Relaxed point defects in SrAcRh (Pnma)

Each is one defect in a periodic cell, named by the atoms that it adds and removes. Nearby atoms may have rearranged, and its site needn't be the most stable one. Unless it was free, the lattice is the bulk crystal's, which may come from another functional.

One Sr vacancy (Ac16Rh16Sr15), relaxed in r2SCAN:
47
Lattice="-8.8041 0 8.9961 8.8041 -9.546 0 17.6083 -19.092 17.9922" pbc="T T T"
Rh 7.146 -8.353 1.009
Sr 4.146 -5.875 1.489
Sr 8.54 -10.556 3.211
Rh 2.657 -3.462 3.597
Ac 5.698 -8.353 3.797
Ac 2.987 -6.013 5.038
Rh 5.959 -10.794 5.366
Sr 0.36 -3.737 5.957
Sr 4.606 -8.353 7.457
Ac 7.592 -10.616 7.99
Rh 1.725 -5.953 7.979
Ac -1.374 -5.861 8.417
Ac 1.359 -8.353 9.55
Rh 15.982 -17.899 9.728
Ac 10.105 -13.216 9.778
Rh 7.027 -13.004 9.875
Sr 13.003 -15.519 10.422
Sr 4.199 -10.733 10.422
Sr 17.349 -20.124 11.758
Sr 8.54 -15.696 12.207
Rh 2.838 -8.353 12.272
Rh 11.461 -13.244 12.593
Ac 14.558 -17.899 12.75
Ac 5.766 -13.005 12.849
Ac 11.754 -15.723 14.22
Ac 2.95 -10.528 14.22
Rh 5.959 -15.458 14.363
Rh 14.985 -20.176 14.458
Sr 9.164 -12.968 14.953
Sr 4.545 -13.165 16.43
Sr 13.765 -17.899 16.503
Ac 7.592 -15.635 16.986
Rh 10.753 -15.313 17.087
Rh 1.949 -10.939 17.087
Ac 16.235 -20.391 17.413
Ac 10.345 -17.899 18.264
Ac 18.91 -22.582 18.774
Rh 15.831 -22.794 18.872
Sr 12.95 -20.377 19.481
Sr 8.545 -15.674 20.754
Rh 11.435 -17.899 21.338
Ac 14.57 -22.793 21.845
Ac 11.791 -20.239 23.03
Rh 14.985 -25.167 23.454
Sr 8.903 -17.899 23.976
Sr 13.349 -22.632 25.426
Rh 10.529 -20.299 25.971
